Relaxed structures: P63/mmc Mg(10-10) on Pnma ZrPtGe(001)

8 cells of Mg(10-10) on 5 of ZrPtGe(001), with [0001] along [120]; the film is strained by +2.3% and −1.4% in the plane and −0.4% along its normal. The learned potential PET-MAD placed the film on the substrate, for up to three pairs of terminations. DFT then relaxed up to 6 Å on each side of the interface, with the rest of the substrate held and the rest of the film rigid, and the same atoms of each slab alone.

The interface (Ge30Mg80Pt30Zr30), relaxed in r2SCAN+rVV10:
170
Lattice="-7.9549 6.6766 0 -11.9323 -6.6766 0 0 0 38.4" pbc="T T F"
Ge -10.94 -5.063 7.405
Ge -14.917 1.614 7.405
Ge -10.94 1.614 7.405
Ge -6.962 1.614 7.405
Ge -2.985 1.614 7.405
Zr -12.933 -3.317 8.057
Zr -8.955 -3.317 8.057
Zr -12.933 3.359 8.057
Zr -8.955 3.359 8.057
Zr -4.978 3.359 8.057
Zr -16.907 0.261 8.846
Zr -12.93 0.261 8.846
Zr -8.952 0.261 8.846
Zr -4.975 0.261 8.846
Zr -0.997 0.261 8.846
Ge -14.919 -1.652 9.14
Ge -10.941 -1.652 9.14
Ge -6.964 -1.652 9.14
Ge -2.987 -1.652 9.14
Ge -6.964 5.024 9.14
Pt -10.938 -4.297 9.921
Pt -14.915 2.379 9.921
Pt -10.938 2.379 9.921
Pt -6.96 2.379 9.921
Pt -2.983 2.379 9.921
Pt -16.904 -2.351 10.777
Pt -12.927 -2.351 10.777
Pt -8.949 -2.351 10.777
Pt -4.972 -2.351 10.777
Pt -8.949 4.326 10.777
Ge -12.927 -4.997 11.247
Ge -8.949 -4.997 11.247
Ge -12.927 1.68 11.247
Ge -8.949 1.68 11.247
Ge -4.972 1.68 11.247
Zr -18.894 -0.235 11.651
Zr -14.917 -0.235 11.651
Zr -10.939 -0.235 11.651
Zr -6.962 -0.235 11.651
Zr -2.984 -0.235 11.651
Zr -14.915 -3.52 12.737
Zr -10.938 -3.52 12.737
Zr -6.96 -3.52 12.737
Zr -10.938 3.157 12.737
Zr -6.96 3.157 12.737
Ge -16.929 -1.64 13.203
Ge -12.908 -1.647 13.216
Ge -8.921 -1.644 13.228
Ge -4.978 -1.61 13.188
Ge -8.958 5.04 13.24
Pt -12.935 -5.724 13.637
Pt -16.928 0.94 13.632
Pt -12.897 0.921 13.615
Pt -8.917 0.943 13.639
Pt -4.987 0.934 13.636
Pt -14.927 -1.014 14.58
Pt -10.896 -1.008 14.643
Pt -6.974 5.733 14.65
Pt -6.957 -0.968 14.721
Pt -2.991 -0.968 14.685
Ge -14.899 1.581 14.949
Ge -10.935 1.592 15.016
Ge -3.021 1.623 15.035
Ge -10.916 -5.037 15.071
Ge -6.962 1.652 15.067
Zr -12.889 -3.206 15.544
Zr -12.944 3.546 15.466
Zr -5.004 3.517 15.525
Zr -8.831 -3.163 15.598
Zr -9.08 3.518 15.609
Zr -12.913 0.061 16.435
Zr -16.837 0.205 16.526
Zr -8.925 0.213 16.547
Zr -1.05 0.223 16.533
Zr -5 0.142 16.602
Ge -14.841 -1.855 17.001
Ge -7.056 4.86 17.014
Ge -10.918 -1.902 17.071
Ge -6.83 -1.95 17.246
Ge -11.109 4.78 17.189
Pt -14.469 2.067 17.344
Pt -11.404 2.167 17.422
Pt -10.795 -4.446 17.534
Pt -7.067 2.295 17.519
Pt -2.988 2.309 17.46
Pt -16.91 -2.05 18.297
Pt -8.953 -1.615 18.595
Pt -9.001 5.072 18.606
Pt -12.935 -1.996 18.679
Mg -8.461 -4.192 18.866
Mg -9.322 2.33 18.965
Mg -11.293 0.039 19.058
Mg -3.016 0.135 19.057
Mg -12.913 -4.576 19.183
Pt -5.136 -1.371 19.219
Mg -14.831 -0.011 19.153
Mg -18.395 0.105 19.199
Mg -7.159 0.227 19.233
Mg -4.995 2.02 19.189
Mg -13.071 2.556 19.508
Mg -6.971 3.891 19.898
Mg -10.722 -3.067 20.057
Mg -15.142 -2.693 20.088
Mg -10.935 4.287 20.415
Mg -9.316 -0.618 20.933
Mg -0.825 -0.383 20.88
Mg -7.034 -2.4 21.112
Mg -12.755 -1.513 21.472
Mg -4.883 -0.237 21.64
Mg -16.8 1.49 21.889
Mg -11.096 1.205 22.017
Mg -2.7 1.956 22.107
Mg -8.772 3.172 22.224
Mg -18.42 -1.113 22.364
Mg -5.644 2.676 22.73
Mg -11.742 -4.81 22.813
Mg -13.958 1.203 22.782
Mg -15.534 -1.459 23.001
Mg -9.87 -2.357 23.124
Mg -7.73 0.272 23.097
Mg -12.137 3.674 23.075
Mg -2.092 -0.777 23.284
Mg -7.846 -3.927 24.889
Mg -13.812 -3.092 24.889
Mg -5.857 -1.423 24.889
Mg -11.823 -0.589 24.889
Mg -17.79 0.246 24.889
Mg -3.869 1.081 24.889
Mg -9.835 1.915 24.889
Mg -7.846 4.419 24.889
Mg -10.829 -3.509 25.793
Mg -8.84 -1.006 25.793
Mg -14.806 -0.171 25.793
Mg -0.885 0.663 25.793
Mg -6.852 1.498 25.793
Mg -12.818 2.333 25.793
Mg -4.863 4.002 25.793
Mg -10.829 4.836 25.793
Mg -6.849 -2.674 27.647
Mg -12.815 -1.839 27.647
Mg -4.86 -0.17 27.647
Mg -10.826 0.664 27.647
Mg -16.793 1.499 27.647
Mg -2.872 2.333 27.647
Mg -8.838 3.168 27.647
Mg -6.849 5.672 27.647
Mg -11.823 -4.763 28.48
Mg -9.834 -2.259 28.48
Mg -15.801 -1.424 28.48
Mg -1.879 -0.59 28.48
Mg -7.846 0.245 28.48
Mg -13.812 1.079 28.48
Mg -5.857 2.748 28.48
Mg -11.823 3.583 28.48
Mg -7.843 -3.931 30.41
Mg -13.81 -3.096 30.41
Mg -5.855 -1.427 30.41
Mg -11.821 -0.592 30.41
Mg -17.787 0.242 30.41
Mg -3.866 1.077 30.41
Mg -9.832 1.911 30.41
Mg -7.843 4.415 30.41
Mg -10.826 -3.513 31.155
Mg -8.837 -1.01 31.155
Mg -14.803 -0.175 31.155
Mg -0.882 0.659 31.155
Mg -6.848 1.494 31.155
Mg -12.814 2.328 31.155
Mg -4.86 3.998 31.155
Mg -10.826 4.832 31.155

The strained slab of P63/mmc Mg(10-10) alone (Mg80), relaxed in r2SCAN+rVV10:
80
Lattice="-7.9549 6.6766 0 -11.9323 -6.6766 0 0 0 25.6" pbc="T T F"
Mg -7.866 -3.894 6.973
Mg -13.832 -3.059 6.973
Mg -5.877 -1.39 6.973
Mg -11.844 -0.555 6.973
Mg -17.81 0.28 6.973
Mg -3.889 1.114 6.973
Mg -9.855 1.949 6.972
Mg -7.867 4.453 6.973
Mg -10.849 -3.476 7.673
Mg -8.861 -0.972 7.672
Mg -14.827 -0.138 7.673
Mg -0.906 0.697 7.673
Mg -6.872 1.531 7.672
Mg -12.838 2.365 7.674
Mg -4.884 4.035 7.673
Mg -10.849 4.87 7.673
Mg -6.873 -2.641 9.641
Mg -12.838 -1.807 9.641
Mg -4.884 -0.138 9.641
Mg -10.849 0.697 9.641
Mg -16.816 1.531 9.641
Mg -2.895 2.366 9.641
Mg -8.861 3.2 9.64
Mg -6.872 5.704 9.641
Mg -11.844 -4.728 10.461
Mg -9.856 -2.224 10.461
Mg -15.822 -1.389 10.461
Mg -1.901 -0.554 10.461
Mg -7.867 0.28 10.461
Mg -13.833 1.115 10.461
Mg -5.878 2.783 10.461
Mg -11.845 3.618 10.461
Mg -7.869 -3.893 12.345
Mg -13.835 -3.059 12.345
Mg -5.88 -1.39 12.345
Mg -11.846 -0.555 12.345
Mg -17.812 0.28 12.345
Mg -3.891 1.114 12.345
Mg -9.857 1.949 12.345
Mg -7.869 4.452 12.345
Mg -10.852 -3.476 13.249
Mg -8.863 -0.972 13.249
Mg -14.829 -0.138 13.249
Mg -0.908 0.697 13.249
Mg -6.874 1.531 13.249
Mg -12.841 2.366 13.249
Mg -4.886 4.035 13.249
Mg -10.852 4.87 13.249
Mg -6.872 -2.641 15.104
Mg -12.838 -1.806 15.104
Mg -4.883 -0.137 15.104
Mg -10.849 0.698 15.104
Mg -16.816 1.532 15.104
Mg -2.894 2.367 15.104
Mg -8.861 3.201 15.104
Mg -6.872 5.705 15.104
Mg -11.846 -4.729 15.937
Mg -9.857 -2.226 15.937
Mg -15.823 -1.391 15.937
Mg -1.902 -0.556 15.937
Mg -7.869 0.278 15.937
Mg -13.835 1.113 15.937
Mg -5.88 2.782 15.937
Mg -11.846 3.616 15.937
Mg -7.866 -3.897 17.866
Mg -13.832 -3.063 17.866
Mg -5.878 -1.393 17.866
Mg -11.844 -0.559 17.866
Mg -17.81 0.276 17.866
Mg -3.889 1.11 17.866
Mg -9.855 1.945 17.866
Mg -7.866 4.448 17.866
Mg -10.849 -3.48 18.612
Mg -8.86 -0.976 18.612
Mg -14.826 -0.142 18.612
Mg -0.905 0.693 18.612
Mg -6.871 1.527 18.612
Mg -12.837 2.362 18.612
Mg -4.882 4.031 18.612
Mg -10.849 4.866 18.612

The interface (Ge30Mg80Pt30Zr30), relaxed in r2SCAN+rVV10:
170
Lattice="-7.9549 6.6766 0 -11.9323 -6.6766 0 0 0 38.4" pbc="T T F"
Ge -10.943 -4.992 7.561
Pt -14.916 -0.909 7.559
Pt -10.938 -0.908 7.559
Pt -6.961 -0.909 7.559
Pt -2.983 -0.909 7.559
Ge -14.921 1.685 7.561
Ge -10.943 1.685 7.561
Ge -6.966 1.685 7.561
Ge -2.988 1.685 7.561
Pt -6.961 5.768 7.559
Zr -12.932 -3.17 8.221
Zr -8.954 -3.17 8.221
Zr -12.932 3.507 8.221
Zr -8.954 3.506 8.221
Zr -4.977 3.506 8.221
Zr -16.908 0.283 9.115
Zr -12.931 0.283 9.115
Zr -8.954 0.283 9.115
Zr -4.976 0.283 9.115
Zr -0.999 0.283 9.115
Ge -14.917 -1.754 9.817
Ge -10.94 -1.754 9.817
Ge -6.962 -1.754 9.817
Ge -10.94 4.923 9.817
Ge -6.962 4.923 9.817
Pt -10.938 -4.323 10.146
Pt -14.915 2.353 10.146
Pt -10.938 2.353 10.146
Pt -6.961 2.353 10.146
Pt -2.983 2.353 10.146
Pt -16.904 -2.395 11.151
Pt -12.926 -2.395 11.151
Pt -8.949 -2.395 11.151
Pt -4.971 -2.395 11.151
Pt -8.949 4.282 11.151
Ge -12.927 -4.974 11.572
Ge -8.95 -4.974 11.572
Ge -12.927 1.703 11.572
Ge -8.95 1.702 11.572
Ge -4.972 1.703 11.572
Zr -18.894 -0.172 12.054
Zr -14.916 -0.172 12.054
Zr -10.939 -0.172 12.054
Zr -6.962 -0.172 12.054
Zr -2.984 -0.172 12.054
Zr -6.965 -3.561 13.121
Zr -14.914 -3.542 13.122
Zr -10.955 -3.527 13.099
Zr -10.94 3.127 13.112
Zr -6.949 3.157 13.081
Ge -16.881 -1.61 13.53
Ge -8.957 -1.635 13.523
Ge -4.967 -1.646 13.539
Ge -8.951 5.034 13.549
Ge -12.946 -1.648 13.599
Pt -12.954 -5.696 14.012
Pt -16.898 0.997 14.027
Pt -12.942 0.976 14.018
Pt -8.953 0.977 13.994
Pt -4.943 0.977 14.015
Pt -6.956 -0.984 14.921
Pt -2.984 -0.982 14.946
Pt -10.94 -0.943 14.936
Pt -6.953 5.71 14.94
Pt -14.919 -0.955 15.025
Ge -10.967 -5.064 15.413
Ge -6.924 1.62 15.386
Ge -14.93 1.593 15.543
Ge -10.95 1.607 15.472
Ge -2.989 1.622 15.509
Zr -8.956 -3.129 15.831
Zr -4.954 3.595 15.848
Zr -12.967 3.504 15.852
Zr -8.936 3.487 15.85
Zr -12.935 -3.154 16.024
Zr -4.98 0.036 16.867
Zr -1.026 0.09 16.884
Zr -16.991 0.15 16.925
Zr -8.844 0.182 16.851
Zr -12.917 0.185 17.002
Ge -7.045 -1.817 17.344
Ge -10.853 -1.667 17.333
Ge -7.082 4.855 17.337
Ge -10.906 4.791 17.365
Ge -14.908 -1.8 17.476
Pt -10.75 -4.203 17.776
Pt -6.371 2.172 17.81
Pt -11.013 2.316 17.928
Pt -3.379 2.302 17.987
Pt -15.34 2.289 18.056
Mg -5.21 -2.783 18.889
Mg -8.494 2.713 18.99
Mg -17.209 -2.218 19.074
Mg -12.868 -4.732 19.264
Mg -9.029 -2.551 19.255
Mg -3.058 -0.128 19.326
Mg -12.377 -1.818 19.466
Mg -7.122 -0.075 19.546
Mg -15.122 0.024 19.463
Mg -10.192 0.267 19.45
Mg -9.862 -5.323 19.912
Mg -12.681 1.284 19.947
Mg -8.143 5.767 19.858
Mg -5.069 1.79 20.115
Mg -14.842 -2.968 20.361
Mg -10.73 3.506 20.357
Mg -14.995 2.548 21.269
Mg -4.88 -1.549 21.727
Mg -6.882 3.86 21.84
Mg -16.783 -0.491 21.914
Mg -10.801 -0.99 22.029
Mg -8.897 1.539 22.009
Mg -12.597 -3.516 22.088
Mg -2.745 0.799 22.069
Mg -13.815 -0.552 22.511
Mg -11.684 -6.404 22.742
Mg -7.837 -1.401 22.654
Mg -9.686 -3.924 22.802
Mg -11.915 2.036 22.833
Mg -5.927 1.065 22.909
Mg -9.775 4.552 22.885
Mg -15.891 -3.169 23.014
Mg -13.808 -4.726 24.702
Mg -5.853 -3.057 24.702
Mg -11.819 -2.222 24.702
Mg -17.785 -1.388 24.702
Mg -3.864 -0.553 24.702
Mg -9.83 0.282 24.702
Mg -15.797 1.116 24.702
Mg -7.842 2.785 24.702
Mg -10.825 -5.143 25.606
Mg -8.836 -2.639 25.606
Mg -14.802 -1.805 25.606
Mg -6.847 -0.136 25.606
Mg -12.813 0.699 25.606
Mg -4.859 2.368 25.606
Mg -10.825 3.202 25.606
Mg -8.836 5.706 25.606
Mg -12.811 -3.473 27.46
Mg -4.856 -1.804 27.46
Mg -10.822 -0.969 27.46
Mg -16.788 -0.135 27.46
Mg -2.867 0.7 27.46
Mg -8.834 1.534 27.46
Mg -14.8 2.369 27.46
Mg -6.845 4.038 27.46
Mg -11.819 -6.396 28.293
Mg -9.83 -3.893 28.293
Mg -15.796 -3.058 28.293
Mg -7.841 -1.389 28.293
Mg -13.808 -0.555 28.293
Mg -5.853 1.115 28.293
Mg -11.819 1.949 28.293
Mg -9.83 4.453 28.293
Mg -13.805 -4.73 30.223
Mg -5.851 -3.061 30.223
Mg -11.817 -2.226 30.223
Mg -17.783 -1.392 30.223
Mg -3.862 -0.557 30.223
Mg -9.828 0.278 30.223
Mg -15.794 1.112 30.223
Mg -7.839 2.781 30.223
Mg -10.822 -5.147 30.968
Mg -8.833 -2.643 30.968
Mg -14.799 -1.809 30.968
Mg -6.844 -0.14 30.968
Mg -12.81 0.695 30.968
Mg -4.855 2.364 30.968
Mg -10.822 3.198 30.968
Mg -8.833 5.702 30.968

The interface (Ge30Mg80Pt30Zr30), relaxed in r2SCAN+rVV10:
170
Lattice="-7.9549 6.6766 0 -11.9323 -6.6766 0 0 0 38.4" pbc="T T F"
Pt -16.904 0.665 7.296
Pt -12.926 0.665 7.296
Pt -8.949 0.665 7.296
Pt -4.971 0.665 7.296
Pt -0.994 0.665 7.296
Ge -10.938 -4.828 7.901
Ge -14.915 1.848 7.901
Ge -10.938 1.848 7.901
Ge -6.961 1.848 7.901
Ge -2.983 1.848 7.901
Pt -14.915 -1.092 8.098
Pt -10.937 -1.093 8.098
Pt -6.96 -1.092 8.098
Pt -2.982 -1.093 8.098
Pt -6.96 5.584 8.098
Zr -12.926 -3.082 8.682
Zr -8.948 -3.082 8.682
Zr -12.926 3.595 8.682
Zr -8.948 3.595 8.682
Zr -4.971 3.595 8.682
Zr -16.906 0.109 9.835
Zr -12.928 0.109 9.835
Zr -8.951 0.109 9.835
Zr -4.974 0.109 9.835
Zr -0.996 0.109 9.835
Ge -14.915 -1.86 10.405
Ge -10.938 -1.86 10.405
Ge -6.96 -1.86 10.405
Ge -10.938 4.817 10.405
Ge -6.96 4.817 10.405
Pt -10.934 -4.458 10.54
Pt -14.912 2.219 10.54
Pt -10.934 2.219 10.54
Pt -6.957 2.219 10.54
Pt -2.979 2.219 10.54
Pt -16.902 -2.408 11.737
Pt -12.925 -2.409 11.737
Pt -8.947 -2.409 11.737
Pt -4.97 -2.409 11.737
Pt -8.947 4.268 11.737
Ge -12.925 -4.951 12.124
Ge -8.948 -4.951 12.124
Ge -12.925 1.726 12.124
Ge -8.948 1.726 12.124
Ge -4.97 1.726 12.124
Zr -18.91 -0.18 12.621
Zr -14.916 -0.182 12.609
Zr -10.935 -0.19 12.629
Zr -6.968 -0.186 12.626
Zr -2.984 -0.186 12.634
Zr -14.919 -3.58 13.653
Zr -10.932 -3.598 13.684
Zr -6.958 -3.578 13.661
Zr -10.938 3.094 13.671
Zr -6.971 3.086 13.675
Ge -16.935 -1.652 14.095
Ge -12.907 -1.683 14.126
Ge -8.949 -1.683 14.13
Ge -4.975 -1.657 14.123
Ge -8.961 4.995 14.138
Pt -12.941 -5.72 14.578
Pt -16.909 0.975 14.572
Pt -12.923 0.966 14.557
Pt -8.962 0.955 14.581
Pt -5.004 0.976 14.565
Pt -14.921 -0.995 15.411
Pt -10.924 -1.018 15.52
Pt -6.972 -0.982 15.499
Pt -2.986 -0.992 15.516
Pt -6.987 5.712 15.487
Ge -10.935 -5.113 16.109
Ge -14.906 1.592 16.056
Ge -10.941 1.577 16.069
Ge -7.008 1.596 16.109
Ge -3.008 1.606 16.055
Zr -12.916 3.537 16.434
Zr -5.029 3.54 16.373
Zr -12.908 -3.199 16.453
Zr -8.942 -3.153 16.477
Zr -8.973 3.542 16.51
Zr -12.941 0.004 17.353
Zr -16.843 0.114 17.438
Zr -4.979 0.128 17.409
Zr -8.974 0.14 17.515
Zr -1.072 0.18 17.506
Ge -14.955 -1.888 17.767
Ge -6.938 -1.819 17.908
Ge -6.964 4.932 17.884
Ge -10.961 -1.853 17.963
Ge -10.973 4.905 17.954
Mg -14.608 2.202 18.718
Mg -11.201 2.257 18.695
Mg -3.37 2.38 18.72
Mg -10.892 -4.517 18.785
Mg -6.629 2.455 18.819
Mg -8.901 -2.197 19.744
Mg -13.011 -2.814 19.824
Mg -8.981 4.536 19.811
Mg -4.96 -2.361 19.859
Mg -14.926 -0.544 19.925
Mg -6.665 -0.114 20.085
Mg -3.459 0.066 20.233
Mg -18.23 -0.75 20.27
Mg -11.522 -0.24 20.273
Mg -9.053 1.55 20.447
Mg -16.649 1.632 20.616
Mg -12.622 -5.705 21.435
Mg -10.602 -3.166 22.075
Mg -16.32 -2.37 22.096
Mg -12.275 2.447 22.076
Mg -6.467 1.958 22.19
Mg -8.561 -0.666 22.371
Mg -10.47 5.002 22.364
Mg -14.398 0.228 22.517
Mg -7.442 -3.525 22.92
Mg -5.457 -1.076 22.89
Mg -7.477 4.784 22.949
Mg -13.458 -2.805 23.008
Mg -3.444 1.398 23.082
Mg -17.537 0.529 23.176
Mg -11.454 -0.29 23.255
Mg -9.417 2.263 23.276
Mg -11.444 -4.439 24.979
Mg -9.456 -1.935 24.979
Mg -15.422 -1.1 24.979
Mg -1.501 -0.266 24.979
Mg -7.467 0.569 24.979
Mg -13.433 1.403 24.979
Mg -5.478 3.073 24.979
Mg -11.444 3.907 24.979
Mg -14.427 -4.021 25.882
Mg -6.473 -2.352 25.882
Mg -12.439 -1.518 25.882
Mg -18.405 -0.683 25.882
Mg -4.484 0.152 25.882
Mg -10.45 0.986 25.882
Mg -16.416 1.821 25.882
Mg -8.461 3.49 25.882
Mg -12.436 -5.69 27.737
Mg -10.447 -3.186 27.737
Mg -16.414 -2.351 27.737
Mg -8.459 -0.682 27.737
Mg -14.425 0.152 27.737
Mg -6.47 1.822 27.737
Mg -12.436 2.656 27.737
Mg -10.447 5.16 27.737
Mg -7.467 -3.605 28.57
Mg -13.433 -2.771 28.57
Mg -5.478 -1.102 28.57
Mg -11.444 -0.267 28.57
Mg -17.41 0.567 28.57
Mg -3.489 1.402 28.57
Mg -9.456 2.237 28.57
Mg -7.467 4.74 28.57
Mg -11.442 -4.442 30.499
Mg -9.453 -1.939 30.499
Mg -15.419 -1.104 30.499
Mg -1.498 -0.27 30.499
Mg -7.464 0.565 30.499
Mg -13.431 1.399 30.499
Mg -5.476 3.069 30.499
Mg -11.442 3.903 30.499
Mg -14.424 -4.025 31.245
Mg -6.469 -2.356 31.245
Mg -12.435 -1.522 31.245
Mg -18.402 -0.687 31.245
Mg -4.481 0.148 31.245
Mg -10.447 0.982 31.245
Mg -16.413 1.817 31.245
Mg -8.458 3.486 31.245
